Relaxed crystal structures

La2InGe2 (P4/mbm), relaxed in PBEsol:
{"group": "P4/mbm", "cell": {"a": 7.578, "c": 4.412}, "sites": [["La", "4g", 0.1795, 0.6795, 0], ["In", "2b", 0, 0, 0.5], ["Ge", "4h", 0.3821, 0.8821, 0.5]]}

Sc2Pt2Ge (P4/mbm), relaxed in r2SCAN:
{"group": "P4/mbm", "cell": {"a": 7.373, "c": 3.34}, "sites": [["Sc", "4g", 0.1692, 0.6692, 0], ["Ge", "2b", 0, 0, 0.5], ["Pt", "4h", 0.3676, 0.8676, 0.5]]}

La2SnGe2 (P4/mbm), relaxed in r2SCAN:
{"group": "P4/mbm", "cell": {"a": 7.706, "c": 4.485}, "sites": [["La", "4g", 0.1809, 0.6809, 0], ["Sn", "2b", 0, 0, 0.5], ["Ge", "4h", 0.384, 0.884, 0.5]]}

La2HgGe2 (P4/mbm), relaxed in r2SCAN:
{"group": "P4/mbm", "cell": {"a": 7.78, "c": 4.357}, "sites": [["La", "4g", 0.1828, 0.6828, 0], ["Hg", "2b", 0, 0, 0.5], ["Ge", "4h", 0.3866, 0.8866, 0.5]]}

La2Ge2Bi (P4/mbm), relaxed in r2SCAN:
{"group": "P4/mbm", "cell": {"a": 7.861, "c": 4.45}, "sites": [["La", "4g", 0.179, 0.679, 0], ["Bi", "2b", 0, 0, 0.5], ["Ge", "4h", 0.386, 0.886, 0.5]]}

La2SnGe2 (P4/mbm), relaxed in PBEsol:
{"group": "P4/mbm", "cell": {"a": 7.586, "c": 4.436}, "sites": [["La", "4g", 0.18, 0.68, 0], ["Sn", "2b", 0, 0, 0.5], ["Ge", "4h", 0.3822, 0.8822, 0.5]]}
